Relaxed structures from a DFT study of C at the (11-21)[1-100] symmetric tilt grain boundary in hcp Ru

They can include metastable forms and reference structures, such as a clean host or a free molecule. Learned potentials proposed many of the starting structures, and made any amorphous part.

A periodic cell (CRu160), relaxed in r2SCAN with the first 28 atoms held:
161
Lattice="9.3673 0 0 -4.6836 8.9433 0 0 0 25.8807" pbc="T T T"
Ru 2.342 2.517 0
Ru 7.025 2.517 0
Ru 0 6.989 0
Ru 4.684 6.989 0
Ru 1.033 0.376 0.723
Ru 5.717 0.376 0.723
Ru -1.309 4.848 0.723
Ru 3.375 4.848 0.723
Ru 0.158 2.822 1.337
Ru 4.842 2.822 1.337
Ru -2.184 7.294 1.337
Ru 2.5 7.294 1.337
Ru 3.35 0.806 1.944
Ru 8.034 0.806 1.944
Ru 1.008 5.278 1.944
Ru 5.692 5.278 1.944
Ru 1.333 0.806 23.937
Ru 6.017 0.806 23.937
Ru -1.008 5.278 23.937
Ru 3.675 5.278 23.937
Ru -0.158 2.822 24.543
Ru 4.526 2.822 24.543
Ru -2.5 7.294 24.543
Ru 2.184 7.294 24.543
Ru 3.65 0.376 25.157
Ru 8.334 0.376 25.157
Ru 1.309 4.848 25.157
Ru 5.992 4.848 25.157
Ru 2.495 3.22 2.601
Ru 7.179 3.22 2.602
Ru 0.153 7.692 2.602
Ru 4.837 7.691 2.602
Ru 0.972 1.188 3.242
Ru 5.655 1.189 3.242
Ru -1.371 5.661 3.242
Ru 3.313 5.661 3.241
Ru 0.186 3.638 3.878
Ru 4.87 3.639 3.877
Ru -2.156 8.111 3.877
Ru 2.528 8.111 3.877
Ru 3.307 1.604 4.528
Ru 7.991 1.604 4.529
Ru 0.966 6.076 4.527
Ru 5.649 6.076 4.528
Ru 2.524 4.042 5.176
Ru 7.208 4.043 5.178
Ru 0.182 8.514 5.174
Ru 4.866 8.514 5.176
Ru 0.968 2.008 5.822
Ru 5.652 2.009 5.818
Ru -1.375 6.479 5.819
Ru 3.31 6.48 5.818
Ru 0.18 4.443 6.454
Ru 4.863 4.444 6.456
Ru -2.163 8.915 6.457
Ru 2.522 8.916 6.456
Ru 3.31 2.406 7.092
Ru 7.995 2.407 7.093
Ru 0.968 6.875 7.088
Ru 5.651 6.876 7.091
Ru 0.182 0.37 7.736
Ru 4.865 0.373 7.726
Ru -2.158 4.841 7.737
Ru 2.524 4.842 7.731
Ru 0.967 2.808 8.376
Ru 5.65 2.811 8.381
Ru -1.378 7.28 8.376
Ru 3.308 7.28 8.379
Ru 2.524 0.778 9.034
Ru 7.211 0.775 9.025
Ru 0.182 5.242 9.031
Ru 4.872 5.249 9.03
Ru 0.96 7.684 9.641
Ru -1.373 3.215 9.686
Ru 3.312 3.225 9.672
Ru -3.719 7.69 9.675
Ru 0.169 1.2 10.304
Ru 4.841 1.197 10.304
Ru -2.179 5.67 10.308
Ru 2.499 5.667 10.309
Ru 1.015 3.605 10.973
Ru 5.689 3.619 10.962
Ru -1.339 8.085 10.959
Ru 3.345 8.093 10.958
Ru 2.519 1.576 11.609
Ru 7.159 1.588 11.604
Ru 0.164 6.053 11.585
Ru 4.826 6.065 11.593
Ru 0.991 8.486 12.133
Ru 3.367 4.026 12.187
Ru -1.31 4.058 12.206
Ru -3.692 8.521 12.189
Ru -0.011 1.938 12.919
Ru 4.774 1.941 12.872
Ru -2.324 6.422 12.898
Ru 2.417 6.394 12.861
Ru 1.249 4.117 13.58
Ru 5.974 4.146 13.628
Ru -1.122 8.62 13.589
Ru 3.612 8.603 13.626
Ru 2.138 1.695 14.279
Ru 6.943 1.789 14.253
Ru -0.182 6.166 14.265
Ru 4.538 6.166 14.266
Ru 1.189 8.448 14.648
Ru 3.724 3.643 14.827
Ru -0.989 3.75 14.904
Ru -3.353 8.173 14.857
Ru -0.145 1.298 15.527
Ru 2.186 5.528 15.465
Ru -2.489 5.765 15.542
Ru 4.467 1.322 15.565
C 2.024 7.348 15.885
Ru 1.353 3.273 16.217
Ru 6.043 3.322 16.179
Ru -0.966 7.79 16.177
Ru 3.829 7.863 16.219
Ru 2.16 0.857 16.832
Ru 6.823 0.886 16.822
Ru -0.198 5.313 16.834
Ru 4.496 5.309 16.823
Ru -0.97 2.88 17.479
Ru 3.71 2.899 17.502
Ru -3.296 7.336 17.494
Ru 1.301 7.41 17.636
Ru 4.472 0.458 18.14
Ru -2.528 4.909 18.135
Ru 2.159 4.895 18.146
Ru -0.177 0.449 18.16
Ru 1.373 2.467 18.783
Ru 6.052 2.464 18.781
Ru -0.985 6.939 18.778
Ru 3.724 6.941 18.794
Ru 2.157 0.029 19.426
Ru -0.182 4.502 19.418
Ru 4.505 4.5 19.42
Ru 6.856 0.043 19.45
Ru -0.97 2.076 20.061
Ru 3.712 2.063 20.057
Ru -3.32 6.529 20.056
Ru 1.38 6.517 20.083
Ru 2.156 4.083 20.701
Ru 6.838 4.09 20.698
Ru -0.186 8.562 20.704
Ru 4.496 8.567 20.7
Ru 3.717 6.115 21.347
Ru 1.375 1.642 21.353
Ru 6.057 1.645 21.353
Ru -0.967 6.113 21.352
Ru -0.187 3.667 22.002
Ru 4.494 3.671 22.002
Ru -2.53 8.136 22
Ru 2.152 8.143 22.008
Ru 3.711 1.213 22.639
Ru 8.395 1.214 22.639
Ru 1.371 5.682 22.643
Ru 6.055 5.683 22.639
Ru 2.185 3.233 23.28
Ru 6.868 3.235 23.279
Ru -0.158 7.707 23.278
Ru 4.527 7.705 23.28

A periodic cell (CRu160), relaxed in r2SCAN with the first 28 atoms held:
161
Lattice="9.3673 0 0 -4.6836 8.9433 0 0 0 25.8807" pbc="T T T"
Ru 2.342 2.517 0
Ru 7.025 2.517 0
Ru 0 6.989 0
Ru 4.684 6.989 0
Ru 1.033 0.376 0.723
Ru 5.717 0.376 0.723
Ru -1.309 4.848 0.723
Ru 3.375 4.848 0.723
Ru 0.158 2.822 1.337
Ru 4.842 2.822 1.337
Ru -2.184 7.294 1.337
Ru 2.5 7.294 1.337
Ru 3.35 0.806 1.944
Ru 8.034 0.806 1.944
Ru 1.008 5.278 1.944
Ru 5.692 5.278 1.944
Ru 1.333 0.806 23.937
Ru 6.017 0.806 23.937
Ru -1.008 5.278 23.937
Ru 3.675 5.278 23.937
Ru -0.158 2.822 24.543
Ru 4.526 2.822 24.543
Ru -2.5 7.294 24.543
Ru 2.184 7.294 24.543
Ru 3.65 0.376 25.157
Ru 8.334 0.376 25.157
Ru 1.309 4.848 25.157
Ru 5.992 4.848 25.157
Ru 2.496 3.222 2.597
Ru 7.181 3.222 2.601
Ru 0.154 7.693 2.6
Ru 4.838 7.696 2.601
Ru 0.975 1.193 3.239
Ru 5.657 1.193 3.241
Ru -1.368 5.663 3.242
Ru 3.314 5.666 3.239
Ru 0.189 3.64 3.878
Ru 4.874 3.644 3.876
Ru -2.152 8.115 3.875
Ru 2.531 8.118 3.875
Ru 3.312 1.612 4.525
Ru 7.994 1.61 4.53
Ru 0.968 6.082 4.526
Ru 5.652 6.085 4.527
Ru 7.21 4.045 5.179
Ru 2.529 4.053 5.168
Ru 0.187 8.523 5.179
Ru 4.87 8.53 5.175
Ru 0.976 2.015 5.826
Ru 5.655 2.016 5.821
Ru -1.372 6.487 5.819
Ru 3.318 6.493 5.809
Ru 4.872 4.457 6.45
Ru -2.149 8.926 6.444
Ru 0.179 4.449 6.456
Ru 2.519 8.92 6.46
Ru 3.32 2.427 7.072
Ru 8.005 2.414 7.097
Ru 0.957 6.888 7.098
Ru 5.664 6.888 7.084
Ru 4.878 0.376 7.732
Ru -2.149 4.846 7.736
Ru 2.498 4.889 7.679
Ru 0.187 0.378 7.751
Ru 0.958 2.824 8.379
Ru 5.676 2.826 8.376
Ru -1.368 7.27 8.381
Ru 3.308 7.288 8.386
Ru 2.486 0.695 8.999
Ru 7.224 0.776 9.037
Ru 0.186 5.231 9.048
Ru 4.93 5.307 9.014
Ru 3.348 3.437 9.564
Ru -1.369 3.215 9.697
Ru -3.724 7.687 9.701
Ru 0.958 7.668 9.681
Ru 0.162 1.189 10.342
Ru -2.171 5.665 10.332
Ru 2.485 5.682 10.334
Ru 4.97 1.11 10.361
C 3.184 1.798 10.429
Ru 1.043 3.579 11.02
Ru 5.717 3.626 10.989
Ru -1.348 8.046 11.023
Ru 3.328 8.074 10.979
Ru 0.176 6.036 11.613
Ru 4.819 6.007 11.597
Ru 7.177 1.593 11.653
Ru 2.318 1.366 12.003
Ru -1.316 4.032 12.225
Ru 3.346 4.015 12.197
Ru -3.817 8.374 12.25
Ru 1.03 8.469 12.247
Ru 4.749 1.921 12.918
Ru 2.405 6.376 12.918
Ru -0.006 1.922 12.977
Ru -2.336 6.393 12.95
Ru 1.289 4.097 13.663
Ru 5.97 4.104 13.669
Ru -1.055 8.589 13.698
Ru 3.566 8.579 13.692
Ru 6.837 1.679 14.337
Ru -0.172 6.146 14.299
Ru 4.542 6.163 14.294
Ru 2.187 1.728 14.442
Ru -1.014 3.684 14.902
Ru 3.69 3.715 14.91
Ru -3.345 8.174 14.914
Ru 1.309 8.156 14.913
Ru -0.162 1.265 15.579
Ru 4.526 1.271 15.58
Ru -2.496 5.735 15.557
Ru 2.178 5.735 15.56
Ru 1.345 3.324 16.243
Ru 6.047 3.305 16.217
Ru -0.993 7.771 16.212
Ru 3.696 7.767 16.21
Ru -0.201 5.327 16.845
Ru 4.488 5.318 16.843
Ru 2.137 0.836 16.881
Ru 6.83 0.842 16.856
Ru -0.975 2.874 17.501
Ru 3.71 2.877 17.5
Ru -3.319 7.337 17.495
Ru 1.368 7.341 17.499
Ru 4.492 0.427 18.149
Ru -0.193 0.425 18.151
Ru -2.533 4.898 18.151
Ru 2.153 4.902 18.152
Ru 1.365 2.461 18.801
Ru 6.048 2.456 18.793
Ru -0.977 6.928 18.796
Ru 3.708 6.929 18.792
Ru 2.153 0.012 19.436
Ru 6.837 0.014 19.431
Ru -0.188 4.489 19.429
Ru 4.497 4.488 19.427
Ru -0.976 2.049 20.061
Ru 3.708 2.049 20.062
Ru -3.319 6.52 20.062
Ru 1.364 6.521 20.063
Ru 2.153 4.08 20.706
Ru 6.836 4.077 20.703
Ru 4.494 8.549 20.707
Ru -0.189 8.551 20.707
Ru 1.37 1.634 21.355
Ru 6.055 1.634 21.354
Ru -0.971 6.106 21.352
Ru 3.713 6.106 21.353
Ru -0.192 3.662 22.003
Ru 4.492 3.662 22.003
Ru -2.534 8.133 22.003
Ru 2.15 8.133 22.003
Ru 3.709 1.208 22.642
Ru 8.392 1.208 22.641
Ru 1.367 5.679 22.64
Ru 6.051 5.679 22.64
Ru 2.183 3.231 23.281
Ru 6.867 3.231 23.281
Ru -0.159 7.703 23.281
Ru 4.524 7.702 23.281

A periodic cell (CRu159), relaxed in r2SCAN with the first 28 atoms held:
160
Lattice="9.3673 0 0 -4.6836 8.9433 0 0 0 25.8807" pbc="T T T"
Ru 2.342 2.517 0
Ru 7.025 2.517 0
Ru 0 6.989 0
Ru 4.684 6.989 0
Ru 1.033 0.376 0.723
Ru 5.717 0.376 0.723
Ru -1.309 4.848 0.723
Ru 3.375 4.848 0.723
Ru 0.158 2.822 1.337
Ru 4.842 2.822 1.337
Ru -2.184 7.294 1.337
Ru 2.5 7.294 1.337
Ru 3.35 0.806 1.944
Ru 8.034 0.806 1.944
Ru 1.008 5.278 1.944
Ru 5.692 5.278 1.944
Ru 1.333 0.806 23.937
Ru 6.017 0.806 23.937
Ru -1.008 5.278 23.937
Ru 3.675 5.278 23.937
Ru -0.158 2.822 24.543
Ru 4.526 2.822 24.543
Ru -2.5 7.294 24.543
Ru 2.184 7.294 24.543
Ru 3.65 0.376 25.157
Ru 8.334 0.376 25.157
Ru 1.309 4.848 25.157
Ru 5.992 4.848 25.157
Ru 2.503 3.249 2.607
Ru 7.188 3.248 2.606
Ru 0.164 7.718 2.609
Ru 4.847 7.72 2.608
Ru -1.367 5.703 3.249
Ru 0.975 1.229 3.252
Ru 5.661 1.231 3.251
Ru 3.317 5.704 3.251
Ru 0.195 3.693 3.887
Ru 4.881 3.695 3.887
Ru -2.142 8.166 3.89
Ru 2.54 8.165 3.889
Ru 3.32 1.673 4.537
Ru 7.997 1.676 4.542
Ru 0.977 6.147 4.543
Ru 5.658 6.15 4.542
Ru -2.146 4.122 5.191
Ru 2.538 4.128 5.193
Ru -4.49 8.603 5.215
Ru 0.196 8.594 5.193
Ru 0.99 2.106 5.827
Ru 5.666 2.107 5.836
Ru -1.356 6.565 5.833
Ru 3.321 6.577 5.843
Ru 2.545 0.079 6.461
Ru 7.225 0.086 6.473
Ru 0.196 4.546 6.47
Ru 4.88 4.551 6.466
Ru 3.33 2.529 7.1
Ru 8.023 2.525 7.102
Ru 0.986 6.995 7.121
Ru 5.68 6.996 7.101
Ru 0.21 0.493 7.747
Ru 4.882 0.515 7.786
Ru -2.14 4.977 7.765
Ru 2.539 4.98 7.758
Ru 0.982 2.952 8.406
Ru 5.651 2.98 8.408
Ru -1.337 7.41 8.405
Ru 3.315 7.437 8.439
Ru 2.551 0.928 9.021
Ru 7.204 0.97 8.994
Ru 4.869 5.446 9.026
Ru 0.192 5.379 9.057
Ru 3.337 3.402 9.687
Ru -3.658 7.877 9.701
Ru 1.023 7.871 9.685
Ru -1.271 3.316 9.752
Ru 4.834 1.353 10.338
Ru -2.174 5.816 10.341
Ru 2.489 5.806 10.395
C -0.712 1.673 10.865
Ru 1.005 3.769 10.933
Ru 5.612 3.905 10.938
Ru 3.532 8.643 10.925
Ru -1.34 8.243 10.956
Ru 2.443 1.754 11.548
Ru 0.181 6.277 11.55
Ru 4.721 6.381 11.587
Ru 6.917 1.957 11.742
Ru -1.144 4.247 12.323
Ru 3.506 4.196 12.305
Ru -3.49 8.612 12.28
Ru 1.162 8.637 12.292
Ru -0.043 1.886 12.795
Ru 4.466 1.846 12.999
Ru 2.226 6.349 13.017
Ru -2.491 6.359 13.009
Ru 1.279 3.932 13.618
Ru 5.987 3.879 13.605
Ru -1.019 8.389 13.64
Ru 3.658 8.394 13.594
Ru 2.134 1.474 14.235
Ru -0.184 5.945 14.247
Ru 4.523 5.938 14.234
Ru 6.814 1.464 14.266
Ru -1.022 3.508 14.862
Ru 3.656 3.532 14.894
Ru -3.368 7.997 14.907
Ru 1.322 7.996 14.905
Ru -0.215 1.09 15.527
Ru 4.491 1.1 15.537
Ru -2.539 5.564 15.531
Ru 2.138 5.572 15.548
Ru 1.339 3.123 16.166
Ru 6.033 3.129 16.179
Ru -0.996 7.609 16.18
Ru 3.69 7.597 16.177
Ru 2.123 0.7 16.822
Ru 6.814 0.692 16.841
Ru -0.211 5.165 16.816
Ru 4.477 5.165 16.829
Ru -0.993 2.738 17.476
Ru 3.692 2.738 17.477
Ru -3.329 7.205 17.472
Ru 1.351 7.204 17.482
Ru 4.479 0.304 18.126
Ru 9.166 0.306 18.107
Ru 2.138 4.774 18.12
Ru 6.822 4.774 18.123
Ru 1.353 2.347 18.763
Ru 6.035 2.348 18.766
Ru -0.987 6.816 18.765
Ru 3.696 6.821 18.762
Ru -0.197 4.388 19.402
Ru 4.484 4.392 19.404
Ru -2.541 8.86 19.402
Ru 2.141 8.861 19.406
Ru -0.984 1.96 20.041
Ru 3.698 1.962 20.045
Ru -3.325 6.432 20.046
Ru 1.359 6.43 20.045
Ru 2.145 4.001 20.689
Ru 6.829 4.001 20.688
Ru -0.197 8.472 20.69
Ru 4.487 8.472 20.688
Ru 1.364 1.569 21.339
Ru 6.048 1.57 21.342
Ru -0.978 6.041 21.341
Ru 3.706 6.042 21.34
Ru -0.194 3.609 21.991
Ru 4.49 3.61 21.992
Ru -2.535 8.083 21.991
Ru 2.148 8.082 21.99
Ru 3.704 1.168 22.63
Ru 8.388 1.168 22.628
Ru 1.362 5.64 22.629
Ru 6.047 5.64 22.628
Ru 2.184 3.207 23.27
Ru 6.869 3.207 23.27
Ru -0.157 7.678 23.269
Ru 4.526 7.678 23.27

A slab (Ru159, net moment 4.6 μB), relaxed in r2SCAN with the first 28 atoms held:
159
Lattice="9.3673 0 0 -4.6836 8.9433 0 0 0 37.85" pbc="T T F"
Ru 1.324 0.808 16.659
Ru 6.008 0.808 16.659
Ru -1.018 5.279 16.659
Ru 3.666 5.279 16.659
Ru -0.171 2.824 17.26
Ru 4.512 2.824 17.26
Ru -2.513 7.295 17.26
Ru 2.171 7.295 17.26
Ru 3.639 0.375 17.881
Ru 8.323 0.375 17.881
Ru 1.298 4.847 17.881
Ru 5.981 4.847 17.881
Ru 2.342 2.521 18.608
Ru 7.025 2.521 18.608
Ru 0 6.993 18.608
Ru 4.683 6.993 18.608
Ru 1.017 0.392 19.326
Ru 5.701 0.392 19.326
Ru -1.325 4.863 19.326
Ru 3.359 4.863 19.326
Ru 0.151 2.844 19.934
Ru 4.834 2.844 19.934
Ru -2.191 7.316 19.934
Ru 2.492 7.316 19.934
Ru 3.34 0.829 20.549
Ru 8.024 0.829 20.549
Ru 0.998 5.301 20.549
Ru 5.682 5.301 20.549
Ru 1.373 4.047 6.498
Ru 6.057 4.047 6.498
Ru -0.969 8.518 6.498
Ru 3.715 8.519 6.498
Ru 2.156 1.637 7.053
Ru 6.84 1.637 7.053
Ru -0.186 6.108 7.053
Ru 4.498 6.109 7.053
Ru -0.954 3.682 7.613
Ru 3.73 3.682 7.612
Ru -3.296 8.154 7.612
Ru 1.388 8.154 7.613
Ru -0.179 1.22 8.223
Ru 4.504 1.22 8.223
Ru -2.521 5.691 8.223
Ru 2.163 5.691 8.223
Ru 1.352 3.259 8.922
Ru 6.036 3.259 8.922
Ru -0.99 7.731 8.922
Ru 3.694 7.731 8.922
Ru 2.14 0.817 9.546
Ru 6.824 0.817 9.546
Ru -0.202 5.289 9.546
Ru 4.482 5.289 9.546
Ru -0.976 2.84 10.2
Ru 3.707 2.84 10.2
Ru -3.318 7.312 10.2
Ru 1.366 7.312 10.2
Ru -0.197 0.406 10.84
Ru 4.486 0.406 10.84
Ru -2.539 4.878 10.84
Ru 2.144 4.878 10.84
Ru 1.363 2.434 11.5
Ru 6.047 2.434 11.5
Ru -0.978 6.905 11.5
Ru 3.705 6.905 11.5
Ru -0.194 4.467 12.13
Ru 4.49 4.467 12.13
Ru -2.536 8.939 12.13
Ru 2.148 8.939 12.13
Ru -0.981 2.031 12.766
Ru 3.703 2.031 12.766
Ru -3.323 6.502 12.766
Ru 1.361 6.502 12.766
Ru 2.146 4.063 13.412
Ru 6.83 4.062 13.412
Ru -0.196 8.534 13.412
Ru 4.488 8.534 13.412
Ru 1.364 1.619 14.065
Ru 6.048 1.619 14.065
Ru -0.978 6.091 14.065
Ru 3.706 6.091 14.065
Ru -0.199 3.65 14.716
Ru 4.484 3.65 14.715
Ru -2.541 8.122 14.715
Ru 2.142 8.122 14.716
Ru 3.701 1.198 15.354
Ru 8.385 1.198 15.354
Ru 1.359 5.669 15.355
Ru 6.043 5.669 15.355
Ru 2.178 3.226 15.995
Ru 6.861 3.226 15.995
Ru -0.164 7.698 15.995
Ru 4.519 7.698 15.995
Ru 2.49 3.248 21.212
Ru 7.174 3.248 21.213
Ru 0.147 7.718 21.211
Ru 4.831 7.719 21.212
Ru 0.962 1.22 21.85
Ru -1.381 5.693 21.849
Ru 3.303 5.693 21.849
Ru 5.646 1.221 21.851
Ru 0.177 3.671 22.486
Ru 4.861 3.671 22.487
Ru -2.164 8.143 22.488
Ru 2.52 8.144 22.489
Ru 3.298 1.638 23.142
Ru 7.982 1.64 23.141
Ru 0.957 6.113 23.141
Ru 5.641 6.112 23.14
Ru 2.518 4.081 23.786
Ru 7.2 4.081 23.788
Ru 0.175 8.555 23.791
Ru 4.859 8.551 23.792
Ru 5.639 2.05 24.439
Ru 0.959 2.053 24.433
Ru -1.383 6.526 24.436
Ru 3.301 6.522 24.436
Ru 2.513 0.018 25.074
Ru 7.202 0.019 25.077
Ru 0.172 4.493 25.072
Ru 4.858 4.491 25.076
Ru 3.3 2.453 25.709
Ru 7.983 2.451 25.711
Ru 0.959 6.934 25.712
Ru 5.641 6.927 25.718
Ru 0.175 0.424 26.349
Ru 2.515 4.893 26.347
Ru 4.863 0.43 26.379
Ru -2.165 4.894 26.35
Ru 0.952 2.872 27.006
Ru 5.644 2.87 27.016
Ru -1.385 7.34 27.004
Ru 3.3 7.329 27.011
Ru 2.517 0.83 27.646
Ru 0.18 5.308 27.644
Ru 7.204 0.833 27.657
Ru 4.864 5.298 27.657
Ru -1.379 3.284 28.286
Ru 3.3 3.267 28.276
Ru -3.737 7.749 28.308
Ru 0.951 7.756 28.316
Ru 4.832 1.255 28.946
Ru -2.186 5.726 28.922
Ru 2.514 5.696 28.935
Ru 0.157 1.256 28.957
Ru 0.96 3.695 29.61
Ru 5.645 3.682 29.63
Ru 3.32 8.138 29.621
Ru -1.375 8.168 29.624
Ru 2.495 1.671 30.167
Ru 7.25 1.681 30.183
Ru 0.199 6.131 30.23
Ru 4.88 6.13 30.241
Ru 3.325 4.071 30.727
Ru -1.386 4.1 30.775
Ru -3.721 8.547 30.81
Ru 0.978 8.554 30.769
Ru 0.177 2.049 31.359
Ru -2.151 6.515 31.361
Ru 2.522 6.493 31.357

A slab (CRu159, net moment 4.4 μB), relaxed in r2SCAN with the first 28 atoms held:
160
Lattice="9.3673 0 0 -4.6836 8.9433 0 0 0 37.85" pbc="T T F"
Ru 1.324 0.808 16.659
Ru 6.008 0.808 16.659
Ru -1.018 5.279 16.659
Ru 3.666 5.279 16.659
Ru -0.171 2.824 17.26
Ru 4.512 2.824 17.26
Ru -2.513 7.295 17.26
Ru 2.17 7.295 17.26
Ru 3.639 0.375 17.881
Ru 8.323 0.375 17.881
Ru 1.298 4.847 17.881
Ru 5.981 4.847 17.881
Ru 2.342 2.521 18.608
Ru 7.025 2.521 18.608
Ru 0 6.993 18.608
Ru 4.683 6.993 18.608
Ru 1.017 0.392 19.326
Ru 5.701 0.392 19.326
Ru -1.324 4.863 19.326
Ru 3.359 4.863 19.326
Ru 0.151 2.844 19.934
Ru 4.834 2.844 19.934
Ru -2.191 7.316 19.934
Ru 2.492 7.316 19.934
Ru 3.34 0.829 20.549
Ru 8.024 0.829 20.549
Ru 0.998 5.301 20.549
Ru 5.682 5.301 20.549
Ru 1.373 4.047 6.498
Ru 6.057 4.047 6.498
Ru -0.969 8.519 6.498
Ru 3.715 8.519 6.498
Ru 2.156 1.637 7.053
Ru 6.84 1.637 7.053
Ru -0.186 6.109 7.053
Ru 4.498 6.109 7.053
Ru -0.954 3.683 7.613
Ru 3.73 3.683 7.613
Ru -3.296 8.154 7.613
Ru 1.388 8.154 7.613
Ru -0.179 1.22 8.223
Ru 4.504 1.22 8.223
Ru -2.521 5.691 8.223
Ru 2.163 5.691 8.224
Ru 1.352 3.259 8.922
Ru 6.036 3.259 8.922
Ru -0.989 7.731 8.922
Ru 3.694 7.731 8.922
Ru 2.14 0.817 9.546
Ru 6.824 0.817 9.546
Ru -0.201 5.289 9.546
Ru 4.482 5.289 9.546
Ru -0.976 2.84 10.2
Ru 3.708 2.84 10.2
Ru -3.318 7.312 10.2
Ru 1.366 7.312 10.2
Ru -0.197 0.406 10.841
Ru 4.486 0.406 10.841
Ru -2.539 4.878 10.841
Ru 2.144 4.878 10.841
Ru 1.364 2.434 11.5
Ru 6.047 2.434 11.5
Ru -0.978 6.905 11.5
Ru 3.705 6.905 11.5
Ru -0.194 4.467 12.13
Ru 4.49 4.467 12.13
Ru -2.536 8.939 12.13
Ru 2.148 8.939 12.13
Ru -0.981 2.031 12.766
Ru 3.703 2.031 12.766
Ru -3.322 6.503 12.766
Ru 1.361 6.503 12.766
Ru 2.146 4.063 13.412
Ru 6.829 4.062 13.412
Ru -0.196 8.534 13.412
Ru 4.488 8.534 13.412
Ru 1.364 1.619 14.065
Ru 6.048 1.619 14.066
Ru -0.978 6.091 14.065
Ru 3.706 6.091 14.065
Ru -0.199 3.65 14.716
Ru 4.484 3.651 14.716
Ru -2.541 8.122 14.716
Ru 2.142 8.122 14.716
Ru 3.701 1.198 15.355
Ru 8.385 1.198 15.354
Ru 1.359 5.67 15.355
Ru 6.043 5.67 15.355
Ru 2.177 3.226 15.995
Ru 6.861 3.226 15.995
Ru -0.164 7.698 15.995
Ru 4.52 7.698 15.995
Ru 2.49 3.248 21.213
Ru 7.174 3.247 21.212
Ru 0.147 7.719 21.211
Ru 4.832 7.719 21.212
Ru -1.381 5.693 21.848
Ru 3.303 5.693 21.85
Ru 0.961 1.221 21.851
Ru 5.646 1.222 21.852
Ru 0.176 3.671 22.486
Ru 4.861 3.672 22.488
Ru -2.163 8.145 22.489
Ru 2.519 8.144 22.49
Ru 3.3 1.64 23.143
Ru 7.983 1.64 23.141
Ru 0.956 6.112 23.142
Ru 5.642 6.112 23.139
Ru 2.517 4.08 23.787
Ru 7.2 4.081 23.786
Ru 0.174 8.555 23.79
Ru 4.858 8.551 23.792
Ru 0.959 2.053 24.433
Ru 5.64 2.05 24.44
Ru -1.383 6.523 24.435
Ru 3.3 6.522 24.434
Ru 2.514 0.019 25.07
Ru 7.202 0.021 25.075
Ru 0.173 4.49 25.077
Ru 4.858 4.492 25.073
Ru 3.302 2.459 25.711
Ru 7.983 2.453 25.712
Ru 0.958 6.933 25.712
Ru 5.641 6.929 25.718
Ru 2.517 4.896 26.349
Ru 0.174 0.426 26.352
Ru 4.859 0.433 26.376
Ru -2.166 4.888 26.351
Ru 0.952 2.867 27.025
Ru 5.635 2.874 27.018
Ru -1.386 7.336 26.999
Ru 3.3 7.331 27.007
Ru 2.523 0.84 27.639
Ru 0.178 5.312 27.646
Ru 7.213 0.835 27.657
Ru 4.861 5.295 27.661
Ru -1.369 3.283 28.288
Ru 3.302 3.272 28.294
Ru -3.736 7.75 28.302
Ru 0.949 7.764 28.311
Ru 4.832 1.261 28.941
Ru -2.187 5.723 28.915
Ru 2.51 5.715 28.926
Ru 0.148 1.24 28.978
Ru 0.942 3.706 29.588
Ru 5.642 3.693 29.632
Ru -1.374 8.137 29.605
Ru 3.319 8.146 29.609
Ru 2.531 1.581 30.182
Ru 7.211 1.696 30.176
Ru 0.185 6.14 30.234
Ru 4.888 6.128 30.234
Ru -1.41 4.108 30.779
Ru 3.291 4.136 30.763
Ru -3.743 8.517 30.824
Ru 0.96 8.553 30.769
Ru 0.209 1.975 31.441
C 1.827 3.019 31.424
Ru -2.148 6.514 31.36
Ru 2.525 6.569 31.357
